Relaxed structures: P4/nmm BiOCl(001) on Amm2 SrNb6O16(010)

4 cells of BiOCl(001) on 1 of SrNb6O16(010), with [100] along [100]; the film is strained by −0.9% and −4.9% in the plane and +4.3% along its normal. The learned potential PET-MAD placed the film on the substrate, for up to three pairs of terminations. DFT then relaxed up to 6 Å on each side of the interface, with the rest of the substrate held and the rest of the film rigid, and the same atoms of each slab alone.

The interface (24 Bi, 24 Cl, 24 Nb, 88 O and 4 Sr atoms), relaxed in r2SCAN+rVV10:
164
Lattice="3.8582 0 0 0 14.8051 0 0 0 57.6" pbc="T T F"
O 1.882 4.424 7.001
O 3.836 2.37 7.713
Nb 1.953 2.936 8.075
O 3.797 5.824 8.204
O 1.902 7.828 8.174
Nb 1.774 5.99 8.375
O 1.893 13.293 8.509
Sr 3.81 14.705 8.881
O 1.887 1.362 9.397
O 1.929 4.085 9.508
O 1.918 10.433 9.502
Nb 2.066 8.612 10.006
Nb 1.869 12.247 10.021
O 0.017 8.449 10.124
O 3.827 12.462 10.172
O 1.898 6.43 10.293
O 3.808 1.2 11.182
O 1.911 14.034 11.281
Nb 1.783 1.202 11.392
Nb 2.027 4.875 11.565
O 0.012 5.118 11.619
O 1.937 3.054 11.951
O 1.924 8.689 11.975
O 1.924 11.685 12.082
O 1.929 0.619 13.32
O 1.929 5.731 13.32
Sr 0 7.399 13.32
O 0 9.996 13.32
Nb 1.929 10.228 13.32
O 0 13.265 13.32
Nb 1.929 13.394 13.32
O 1.929 8.649 14.633
O 1.929 11.663 14.608
O 1.929 3.175 14.835
O 0 5.337 15.089
O 0 1.27 15.248
Nb 1.929 1.252 15.241
Nb 1.929 4.996 15.197
O 1.929 13.993 15.307
O 1.929 6.59 16.491
O 0 8.672 16.55
Nb 1.929 8.655 16.557
Nb 1.929 12.399 16.601
O 0 12.739 16.709
O 1.929 10.578 16.963
O 1.929 1.247 17.165
O 1.929 4.261 17.19
O 0 2.594 18.478
Nb 1.929 2.825 18.478
O 0 5.863 18.478
Nb 1.929 5.992 18.478
O 1.929 8.021 18.478
O 1.929 13.133 18.478
Sr 0 14.802 18.478
O 1.929 1.247 19.792
O 1.929 4.261 19.766
O 1.929 10.578 19.993
O 0 12.739 20.247
O 0 8.672 20.406
Nb 1.929 8.655 20.399
Nb 1.929 12.399 20.355
O 1.929 6.59 20.465
O 1.929 13.993 21.649
O 0 1.27 21.709
Nb 1.929 1.252 21.715
Nb 1.929 4.996 21.76
O 0 5.337 21.868
O 1.93 3.189 22.141
O 1.928 8.693 22.35
O 1.934 11.631 22.341
Sr 0.013 7.394 23.515
O 1.884 0.643 23.637
O 1.94 5.78 23.591
Nb 2.013 10.279 23.616
O 3.85 13.213 23.613
Nb 1.815 13.512 23.645
O 0.011 9.977 23.745
O 1.892 11.683 24.943
O 1.928 8.634 25.072
O 0.018 5.571 25.334
O 3.825 1.498 25.546
Nb 1.939 5.225 25.549
O 1.975 13.982 25.6
Nb 1.859 1.307 25.898
O 1.927 3.487 25.981
Nb 1.901 12.373 26.81
O 1.969 6.579 26.934
Nb 1.908 8.52 26.907
O 1.997 10.553 27.181
O 0.081 12.625 27.206
O 0.053 8.537 27.317
O 1.822 0.854 27.558
Cl 2.116 12.924 29.683
Cl 2.123 9.143 29.832
Cl 2.173 5.532 29.898
Cl 2.202 1.962 30.016
Bi 0.244 0.054 31.2
Bi 0.23 11.096 31.216
Bi 0.239 3.722 31.301
Bi 0.228 7.363 31.286
O 2.154 11.106 32.454
O 0.23 12.949 32.503
O 2.167 14.791 32.469
O 0.244 1.827 32.586
O 2.172 3.715 32.602
O 0.237 5.569 32.637
O 2.158 7.408 32.552
O 0.227 9.272 32.557
Bi 2.171 1.843 33.843
Bi 2.157 9.261 33.828
Bi 2.162 12.961 33.782
Bi 2.166 5.556 33.898
Cl 0.235 0.002 35.233
Cl 0.235 3.703 35.233
Cl 0.235 7.404 35.233
Cl 0.235 11.106 35.233
Cl 2.164 1.853 37.523
Cl 2.164 5.555 37.523
Cl 2.164 9.256 37.523
Cl 2.164 12.957 37.523
Bi 0.235 0.003 38.914
Bi 0.235 3.705 38.914
Bi 0.235 7.406 38.914
Bi 0.235 11.107 38.914
O 2.164 0.003 40.192
O 0.235 1.854 40.238
O 2.164 3.704 40.192
O 0.235 5.555 40.238
O 2.164 7.405 40.192
O 0.235 9.257 40.238
O 2.164 11.106 40.192
O 0.235 12.958 40.238
Bi 2.164 1.853 41.514
Bi 2.164 5.555 41.514
Bi 2.164 9.256 41.514
Bi 2.164 12.957 41.514
Cl 0.235 0.002 42.903
Cl 0.235 3.703 42.903
Cl 0.235 7.404 42.903
Cl 0.235 11.106 42.903
Cl 2.164 1.853 45.193
Cl 2.164 5.555 45.193
Cl 2.164 9.256 45.193
Cl 2.164 12.957 45.193
Bi 0.233 0.007 46.588
Bi 0.233 3.708 46.588
Bi 0.233 7.41 46.588
Bi 0.233 11.111 46.588
O 2.162 0.007 47.854
O 0.233 1.857 47.906
O 2.162 3.708 47.854
O 0.233 5.558 47.906
O 2.162 7.409 47.854
O 0.233 9.259 47.906
O 2.162 11.111 47.854
O 0.233 12.96 47.906
Bi 2.159 1.856 49.175
Bi 2.159 5.557 49.175
Bi 2.159 9.258 49.175
Bi 2.159 12.96 49.175
Cl 0.232 0.007 50.604
Cl 0.232 3.708 50.604
Cl 0.232 7.409 50.604
Cl 0.232 11.111 50.604

The strained slab of P4/nmm BiOCl(001) alone (24 Bi, 24 Cl and 24 O atoms), relaxed in r2SCAN+rVV10:
72
Lattice="3.8582 0 0 0 14.8051 0 0 0 34.56" pbc="T T F"
Cl 2.183 1.867 6.896
Cl 2.183 5.568 6.896
Cl 2.183 9.27 6.896
Cl 2.183 12.971 6.896
Bi 0.253 0.016 8.322
Bi 0.253 3.717 8.322
Bi 0.253 7.418 8.322
Bi 0.254 11.119 8.322
O 2.182 0.015 9.588
O 0.254 1.866 9.639
O 2.182 3.716 9.587
O 0.254 5.567 9.639
O 2.183 7.417 9.588
O 0.254 9.268 9.639
O 2.183 11.118 9.587
O 0.253 12.97 9.64
Bi 2.182 1.866 10.907
Bi 2.182 5.567 10.907
Bi 2.183 9.268 10.906
Bi 2.182 12.969 10.907
Cl 0.254 0.015 12.301
Cl 0.254 3.716 12.301
Cl 0.254 7.417 12.301
Cl 0.254 11.118 12.301
Cl 2.183 1.866 14.591
Cl 2.183 5.567 14.591
Cl 2.183 9.269 14.591
Cl 2.183 12.97 14.591
Bi 0.254 0.016 15.982
Bi 0.254 3.717 15.982
Bi 0.254 7.419 15.982
Bi 0.254 11.12 15.982
O 2.183 0.015 17.259
O 0.254 1.867 17.306
O 2.183 3.716 17.259
O 0.254 5.568 17.306
O 2.183 7.418 17.259
O 0.254 9.269 17.306
O 2.183 11.119 17.259
O 0.254 12.971 17.306
Bi 2.183 1.866 18.582
Bi 2.183 5.567 18.582
Bi 2.183 9.269 18.582
Bi 2.183 12.97 18.582
Cl 0.254 0.015 19.971
Cl 0.254 3.716 19.971
Cl 0.254 7.417 19.971
Cl 0.254 11.118 19.971
Cl 2.183 1.866 22.261
Cl 2.183 5.567 22.261
Cl 2.183 9.269 22.261
Cl 2.183 12.97 22.261
Bi 0.251 0.02 23.656
Bi 0.251 3.721 23.656
Bi 0.251 7.422 23.656
Bi 0.251 11.124 23.656
O 2.181 0.019 24.922
O 2.181 3.721 24.922
O 2.181 7.422 24.922
O 2.181 11.123 24.922
O 0.251 1.869 24.974
O 0.251 5.57 24.974
O 0.251 9.272 24.974
O 0.251 12.973 24.974
Bi 2.178 1.868 26.243
Bi 2.178 5.57 26.243
Bi 2.178 9.271 26.243
Bi 2.178 12.972 26.243
Cl 0.25 0.019 27.672
Cl 0.25 3.721 27.672
Cl 0.25 7.422 27.672
Cl 0.25 11.123 27.672

The interface (24 Bi, 24 Cl, 24 Nb, 88 O and 4 Sr atoms), relaxed in r2SCAN+rVV10:
164
Lattice="3.8582 0 0 0 14.8051 0 0 0 57.6" pbc="T T F"
O 1.938 1.073 7.152
O 1.962 10.428 7.644
O 0.021 8.468 7.679
O 0.031 12.49 7.722
O 1.95 6.51 7.962
Nb 1.921 8.445 8.096
Nb 1.836 12.226 8.19
Nb 1.938 1.299 8.837
O 1.939 3.468 9.027
O 0.01 1.399 9.243
O 1.956 13.978 9.24
Nb 1.943 5.21 9.399
O 0.012 5.585 9.613
O 1.925 8.556 9.917
O 1.854 11.618 9.988
O 3.855 9.961 11.229
O 1.892 0.66 11.307
O 3.853 13.252 11.285
Nb 1.828 13.599 11.253
O 1.935 5.748 11.365
Nb 1.989 10.249 11.399
Sr 0.005 7.36 11.451
O 1.917 8.662 12.606
O 1.933 11.624 12.605
O 1.929 3.175 12.84
O 0 5.337 13.094
Nb 1.929 1.252 13.246
Nb 1.929 4.996 13.202
O 0 1.27 13.253
O 1.929 13.993 13.312
O 1.929 6.59 14.496
O 0 8.672 14.555
Nb 1.929 8.655 14.562
Nb 1.929 12.399 14.606
O 0 12.739 14.714
O 1.929 10.578 14.968
O 1.929 1.247 15.17
O 1.929 4.261 15.195
O 0 2.594 16.483
Nb 1.929 2.825 16.483
O 0 5.863 16.483
Nb 1.929 5.992 16.483
O 1.929 8.021 16.483
O 1.929 13.133 16.483
Sr 0 14.802 16.483
O 1.929 1.247 17.797
O 1.929 4.261 17.771
O 1.929 10.578 17.998
O 0 12.739 18.252
O 0 8.672 18.411
Nb 1.929 8.655 18.404
Nb 1.929 12.399 18.36
O 1.929 6.59 18.47
O 0 1.27 19.714
Nb 1.929 1.252 19.72
O 1.929 13.993 19.654
Nb 1.929 4.996 19.765
O 0 5.337 19.873
O 1.929 3.175 20.127
O 1.929 8.649 20.328
O 1.929 11.663 20.354
O 1.929 0.619 21.642
O 1.929 5.731 21.642
Sr 0 7.399 21.642
O 0 9.996 21.642
Nb 1.929 10.228 21.642
O 0 13.265 21.642
Nb 1.929 13.394 21.642
O 1.931 11.674 22.88
O 1.915 3.047 23.015
O 1.933 8.679 22.992
O 3.85 5.13 23.347
Nb 1.852 4.858 23.386
Nb 2.059 1.164 23.603
O 1.938 14.014 23.658
O 0.034 1.194 23.788
O 1.952 6.455 24.666
O 0.021 12.509 24.795
O 3.84 8.465 24.881
Nb 1.796 8.602 24.945
Nb 1.98 12.262 24.949
O 1.945 4.084 25.402
O 1.936 10.43 25.433
O 1.951 1.299 25.596
Sr 0.029 14.671 26.34
O 1.952 13.242 26.498
O 0.063 5.771 26.65
Nb 2.089 6 26.579
Nb 1.906 2.941 26.811
O 1.967 7.82 26.832
O 0.011 2.408 27.116
O 1.977 4.421 27.95
Cl 0.091 14.246 29.549
Cl 0.089 6.766 29.723
Cl 0.093 10.496 29.672
Cl 0.093 3.02 29.945
Bi 2.021 4.91 31.106
Bi 2.023 8.62 31.074
Bi 2.023 12.31 31.104
Bi 2.025 1.21 31.219
O 0.093 4.925 32.408
O 2.022 6.788 32.418
O 0.094 8.634 32.357
O 2.023 10.482 32.409
O 0.094 12.323 32.355
O 0.094 1.186 32.459
O 2.023 3.064 32.487
O 2.023 14.136 32.471
Bi 0.094 3.087 33.744
Bi 0.094 6.779 33.679
Bi 0.094 10.46 33.677
Bi 0.095 14.144 33.748
Cl 2.024 1.214 35.107
Cl 2.024 4.915 35.107
Cl 2.024 8.617 35.107
Cl 2.024 12.318 35.107
Cl 0.095 3.066 37.398
Cl 0.095 6.767 37.398
Cl 0.095 10.468 37.398
Cl 0.095 14.169 37.398
Bi 2.024 1.216 38.789
Bi 2.024 4.917 38.789
Bi 2.024 8.618 38.789
Bi 2.024 12.319 38.789
O 0.095 1.215 40.066
O 2.023 3.066 40.112
O 0.095 4.916 40.066
O 2.023 6.768 40.112
O 0.095 8.617 40.066
O 2.023 10.469 40.112
O 0.095 12.319 40.066
O 2.023 14.17 40.112
Bi 0.095 3.066 41.388
Bi 0.095 6.767 41.388
Bi 0.095 10.468 41.388
Bi 0.095 14.17 41.388
Cl 2.024 1.214 42.777
Cl 2.024 4.915 42.777
Cl 2.024 8.617 42.777
Cl 2.024 12.318 42.777
Cl 0.095 3.066 45.068
Cl 0.095 6.767 45.068
Cl 0.095 10.468 45.068
Cl 0.095 14.169 45.068
Bi 2.021 1.219 46.462
Bi 2.021 4.921 46.462
Bi 2.021 8.622 46.462
Bi 2.021 12.323 46.462
O 0.092 1.219 47.729
O 0.092 4.92 47.729
O 0.092 8.622 47.729
O 0.092 12.323 47.729
O 2.021 3.069 47.78
O 2.021 6.77 47.78
O 2.021 10.471 47.78
O 2.021 14.173 47.78
Bi 0.09 3.068 49.049
Bi 0.09 6.769 49.049
Bi 0.09 10.471 49.049
Bi 0.09 14.172 49.049
Cl 2.02 1.219 50.478
Cl 2.02 4.92 50.478
Cl 2.02 8.622 50.478
Cl 2.02 12.323 50.478
